Relaxed structures: P-3m1 BaMg2P2(10-11) on F-43m ZnTe(100)

4 cells of BaMg2P2(10-11) on 8 of ZnTe(100), with [1-210] along [01-1]; the film is strained by +1.7% and −1.1% in the plane and +0.1% along its normal. The learned potential PET-MAD placed the film on the substrate, for up to three pairs of terminations. DFT then relaxed up to 6 Å on each side of the interface, with the rest of the substrate held and the rest of the film rigid, and the same atoms of each slab alone.

The strained slab of P-3m1 BaMg2P2(10-11) alone (28 Ba, 56 Mg and 56 P atoms), relaxed in r2SCAN+rVV10:
140
Lattice="0 8.606 0 -17.2119 0 0 0 0 34.56" pbc="T T F"
Mg -14.623 1.059 6.559
Mg -6.017 3.212 6.557
Mg -14.623 5.362 6.557
Mg -6.017 7.513 6.557
P -4.777 1.059 6.965
P -13.38 3.21 6.964
P -4.773 5.362 6.964
P -13.381 7.514 6.964
Ba -10.848 1.056 7.078
Ba -2.241 3.211 7.08
Ba -10.848 5.36 7.079
Ba -2.242 7.513 7.079
P -17.014 1.06 7.398
P -8.408 3.21 7.395
P -17.013 5.363 7.396
P -8.408 7.513 7.396
Mg -7.218 1.06 8.232
Mg -15.826 3.213 8.234
Mg -7.221 5.363 8.233
Mg -15.825 7.514 8.235
Mg -4.325 1.057 9.54
Mg -12.93 3.208 9.54
Mg -4.325 5.36 9.54
Mg -12.931 7.511 9.54
P -11.657 1.058 10.301
P -3.05 3.211 10.301
P -11.656 5.361 10.301
P -3.05 7.513 10.301
Ba -0.568 1.057 10.548
Ba -9.173 3.208 10.549
Ba -9.173 7.511 10.549
Ba -0.567 5.36 10.55
P -6.671 1.057 10.763
P -15.277 3.208 10.762
P -6.671 5.36 10.762
P -15.277 7.511 10.763
Mg -14.019 1.056 11.511
Mg -5.413 3.208 11.511
Mg -14.019 5.359 11.511
Mg -5.413 7.511 11.511
Mg -11.202 1.065 12.925
Mg -2.596 3.216 12.925
Mg -11.202 5.368 12.925
Mg -2.596 7.519 12.925
P -1.338 1.06 13.717
P -9.944 3.212 13.717
P -1.338 5.363 13.717
P -9.944 7.515 13.717
Ba -7.455 1.056 13.904
Ba -16.061 3.208 13.904
Ba -7.455 5.359 13.904
Ba -16.061 7.511 13.904
P -13.571 1.057 14.092
P -4.965 3.208 14.092
P -13.571 5.36 14.092
P -4.965 7.511 14.092
Mg -3.708 1.056 14.887
Mg -12.314 3.208 14.887
Mg -3.708 5.359 14.887
Mg -12.314 7.511 14.887
Mg -0.89 1.065 16.301
Mg -9.496 3.216 16.301
Mg -0.89 5.368 16.301
Mg -9.496 7.519 16.301
P -8.238 1.06 17.093
P -16.844 3.212 17.093
P -8.238 5.363 17.093
P -16.844 7.515 17.093
Ba -14.356 1.056 17.28
Ba -5.75 3.208 17.28
Ba -14.356 5.359 17.28
Ba -5.75 7.511 17.28
P -3.26 1.057 17.468
P -11.866 3.208 17.468
P -3.26 5.36 17.468
P -11.866 7.511 17.468
Mg -10.609 1.056 18.263
Mg -2.003 3.208 18.263
Mg -10.609 5.359 18.263
Mg -2.003 7.511 18.263
Mg -7.791 1.065 19.677
Mg -16.397 3.216 19.677
Mg -7.791 5.368 19.677
Mg -16.397 7.519 19.677
P -15.139 1.06 20.47
P -6.533 3.212 20.47
P -15.139 5.363 20.47
P -6.533 7.515 20.47
Ba -4.045 1.056 20.657
Ba -12.651 3.208 20.657
Ba -4.045 5.359 20.657
Ba -12.651 7.511 20.657
P -10.16 1.057 20.844
P -1.554 3.208 20.844
P -10.16 5.36 20.844
P -1.554 7.511 20.844
Mg -0.298 1.056 21.64
Mg -8.903 3.208 21.64
Mg -0.298 5.359 21.64
Mg -8.903 7.511 21.64
Mg -14.692 1.065 23.054
Mg -6.086 3.216 23.054
Mg -14.692 5.368 23.054
Mg -6.086 7.519 23.054
P -4.828 1.064 23.8
P -13.434 3.215 23.8
P -4.828 5.367 23.8
P -13.434 7.518 23.8
Ba -10.934 1.059 24.014
Ba -2.328 3.211 24.014
Ba -10.934 5.362 24.014
Ba -2.328 7.514 24.014
P -17.054 1.062 24.261
P -8.448 3.213 24.261
P -17.054 5.365 24.261
P -8.448 7.516 24.261
Mg -7.176 1.063 25.023
Mg -15.781 3.214 25.023
Mg -7.176 5.366 25.023
Mg -15.781 7.517 25.023
Mg -4.279 1.065 26.329
Mg -12.885 3.216 26.329
Mg -4.279 5.368 26.329
Mg -12.885 7.519 26.329
P -11.698 1.064 27.167
P -3.092 3.215 27.167
P -11.698 5.367 27.167
P -3.092 7.518 27.167
Ba -0.651 1.062 27.483
Ba -9.257 3.214 27.483
Ba -0.651 5.365 27.483
Ba -9.257 7.517 27.483
P -6.726 1.065 27.6
P -15.332 3.216 27.6
P -6.726 5.368 27.6
P -15.332 7.519 27.6
Mg -14.089 1.066 28.003
Mg -5.483 3.218 28.003
Mg -14.089 5.369 28.003
Mg -5.483 7.521 28.003

The interface (28 Ba, 56 Mg, 56 P, 48 Te and 48 Zn atoms), relaxed in r2SCAN+rVV10:
236
Lattice="0 8.606 0 -17.2119 0 0 0 0 56" pbc="T T F"
Te -12.903 2.135 6.582
Te -4.298 2.135 6.582
Te -17.206 6.438 6.582
Te -8.601 6.438 6.582
Zn -14.478 2.158 8.509
Zn -11.333 2.161 8.514
Zn -5.872 2.158 8.509
Zn -2.727 2.161 8.514
Zn -15.636 6.464 8.514
Zn -10.175 6.461 8.509
Zn -7.03 6.464 8.514
Zn -1.569 6.461 8.509
Te -15.061 0.009 9.905
Te -10.756 0.004 9.903
Te -6.455 0.009 9.905
Te -2.15 0.004 9.903
Te -15.059 4.307 9.903
Te -10.758 4.312 9.905
Te -6.453 4.307 9.903
Te -2.152 4.312 9.905
Zn -8.606 0.021 11.443
Zn 0 0.021 11.443
Zn -12.909 4.324 11.443
Zn -8.605 4.281 11.441
Zn -4.303 4.324 11.443
Zn 0.001 4.281 11.441
Zn -12.908 8.584 11.441
Zn -4.302 8.584 11.441
Te -12.909 2.151 12.955
Te -8.606 2.151 12.955
Te -4.303 2.151 12.955
Te 0 2.151 12.955
Te -12.909 6.455 12.955
Te -8.606 6.455 12.955
Te -4.303 6.455 12.955
Te 0 6.455 12.955
Zn -15.06 2.151 14.476
Zn -10.758 2.151 14.476
Zn -6.455 2.151 14.476
Zn -2.151 2.151 14.476
Zn -15.06 6.455 14.476
Zn -10.758 6.455 14.476
Zn -6.455 6.455 14.476
Zn -2.151 6.455 14.476
Te -15.06 0 15.998
Te -10.758 0 15.998
Te -6.455 0 15.998
Te -2.151 0 15.998
Te -15.06 4.303 15.998
Te -10.758 4.303 15.998
Te -6.455 4.303 15.998
Te -2.151 4.303 15.998
Zn -12.909 0 17.519
Zn -8.606 0 17.519
Zn -4.303 0 17.519
Zn 0 0 17.519
Zn -12.909 4.303 17.519
Zn -8.606 4.303 17.519
Zn -4.303 4.303 17.519
Zn 0 4.303 17.519
Te -12.909 2.151 19.04
Te -8.606 2.151 19.04
Te -4.303 2.151 19.04
Te 0 2.151 19.04
Te -12.909 6.455 19.04
Te -8.606 6.455 19.04
Te -4.303 6.455 19.04
Te 0 6.455 19.04
Zn -15.037 2.127 20.571
Zn -10.784 2.106 20.573
Zn -6.431 2.182 20.572
Zn -2.179 2.203 20.574
Zn -10.739 6.419 20.554
Zn -6.478 6.396 20.565
Zn -15.083 6.516 20.562
Zn -2.131 6.492 20.557
Te -14.994 4.333 22.04
Te -6.393 8.583 22.043
Te -2.219 0.038 22.11
Te -10.824 4.272 22.109
Te -2.24 4.372 22.101
Te -10.846 8.54 22.096
Te -15.006 0.01 22.182
Te -6.397 4.296 22.186
Zn -17.204 3.829 23.248
Zn -8.602 0.467 23.256
Zn -0.027 0.636 23.338
Zn -8.632 3.679 23.34
Zn -4.289 5.452 23.526
Zn -12.899 7.471 23.514
Zn -12.936 5.021 23.567
Zn -4.333 7.914 23.579
Te -8.731 2.011 25.241
Te -0.12 2.297 25.245
Te -12.975 5.992 26.013
Te -4.372 6.972 26.039
Mg -10.59 1.18 27.575
Mg -1.983 3.196 27.578
Mg -10.553 5.463 27.723
Mg -1.941 7.52 27.725
Ba -6.845 1.126 28.2
Ba -15.446 3.254 28.194
P -0.747 5.364 28.218
P -9.355 7.617 28.22
Ba -6.868 5.385 28.258
Ba -15.467 7.599 28.252
P -0.773 1.054 28.359
P -9.381 3.325 28.352
P -12.97 1.145 28.586
P -4.364 3.231 28.587
P -12.976 5.444 28.738
P -4.368 7.538 28.73
Mg -3.112 1.169 29.499
Mg -11.719 3.209 29.498
Mg -3.104 5.296 29.469
Mg -11.711 7.685 29.47
Mg -0.266 5.408 30.791
Mg -8.874 7.577 30.792
Mg -0.266 1.099 30.862
Mg -8.874 3.28 30.857
P -7.614 1.116 31.569
P -16.22 3.264 31.571
P -7.608 5.432 31.577
P -16.213 7.555 31.577
Ba -13.763 1.12 31.778
Ba -5.157 3.261 31.778
Ba -13.775 5.423 31.83
Ba -5.169 7.563 31.828
P -2.661 1.103 32.039
P -11.266 3.275 32.039
P -2.642 5.415 32.009
P -11.249 7.569 32.011
Mg -9.985 1.113 32.778
Mg -1.379 3.264 32.778
Mg -9.985 5.416 32.778
Mg -1.379 7.567 32.778
Mg -7.168 1.121 34.192
Mg -15.774 3.273 34.192
Mg -7.168 5.424 34.192
Mg -15.774 7.576 34.192
P -14.516 1.117 34.984
P -5.91 3.268 34.984
P -14.516 5.42 34.984
P -5.91 7.571 34.984
Ba -3.421 1.113 35.171
Ba -12.027 3.264 35.171
Ba -3.421 5.415 35.171
Ba -12.027 7.567 35.171
P -9.537 1.113 35.359
P -0.931 3.265 35.359
P -9.537 5.416 35.359
P -0.931 7.568 35.359
Mg -16.886 1.113 36.154
Mg -8.28 3.264 36.154
Mg -16.886 5.416 36.154
Mg -8.28 7.567 36.154
Mg -14.069 1.121 37.568
Mg -5.463 3.273 37.568
Mg -14.069 5.424 37.568
Mg -5.463 7.576 37.568
P -4.205 1.117 38.361
P -12.811 3.268 38.361
P -4.205 5.42 38.361
P -12.811 7.571 38.361
Ba -10.322 1.113 38.547
Ba -1.716 3.264 38.547
Ba -10.322 5.415 38.547
Ba -1.716 7.567 38.547
P -16.438 1.113 38.735
P -7.832 3.265 38.735
P -16.438 5.416 38.735
P -7.832 7.568 38.735
Mg -6.575 1.113 39.531
Mg -15.181 3.264 39.531
Mg -6.575 5.416 39.531
Mg -15.181 7.567 39.531
Mg -3.757 1.121 40.945
Mg -12.364 3.273 40.945
Mg -3.757 5.424 40.945
Mg -12.364 7.576 40.945
P -11.105 1.117 41.737
P -2.499 3.268 41.737
P -11.105 5.42 41.737
P -2.499 7.571 41.737
Ba -0.011 1.113 41.924
Ba -8.617 3.264 41.924
Ba -0.011 5.415 41.924
Ba -8.617 7.567 41.924
P -6.127 1.113 42.112
P -14.733 3.265 42.112
P -6.127 5.416 42.112
P -14.733 7.568 42.112
Mg -13.476 1.113 42.907
Mg -4.87 3.264 42.907
Mg -13.476 5.416 42.907
Mg -4.87 7.567 42.907
Mg -10.658 1.121 44.321
Mg -2.052 3.273 44.321
Mg -10.658 5.424 44.321
Mg -2.052 7.576 44.321
P -0.794 1.12 45.067
P -9.4 3.272 45.067
P -0.794 5.423 45.067
P -9.4 7.575 45.067
Ba -6.9 1.116 45.281
Ba -15.506 3.267 45.281
Ba -6.9 5.419 45.281
Ba -15.506 7.57 45.281
P -13.02 1.119 45.528
P -4.414 3.27 45.528
P -13.02 5.421 45.528
P -4.414 7.573 45.528
Mg -3.142 1.119 46.29
Mg -11.748 3.271 46.29
Mg -3.142 5.422 46.29
Mg -11.748 7.574 46.29
Mg -0.246 1.121 47.596
Mg -8.852 3.273 47.596
Mg -0.246 5.424 47.596
Mg -8.852 7.576 47.596
P -7.665 1.12 48.434
P -16.27 3.272 48.434
P -7.665 5.423 48.434
P -16.27 7.575 48.434
Ba -13.83 1.119 48.751
Ba -5.224 3.271 48.751
Ba -13.83 5.422 48.751
Ba -5.224 7.574 48.751
P -2.693 1.121 48.867
P -11.299 3.273 48.867
P -2.693 5.424 48.867
P -11.299 7.576 48.867
Mg -10.055 1.123 49.27
Mg -1.449 3.275 49.27
Mg -10.055 5.426 49.27
Mg -1.449 7.577 49.27
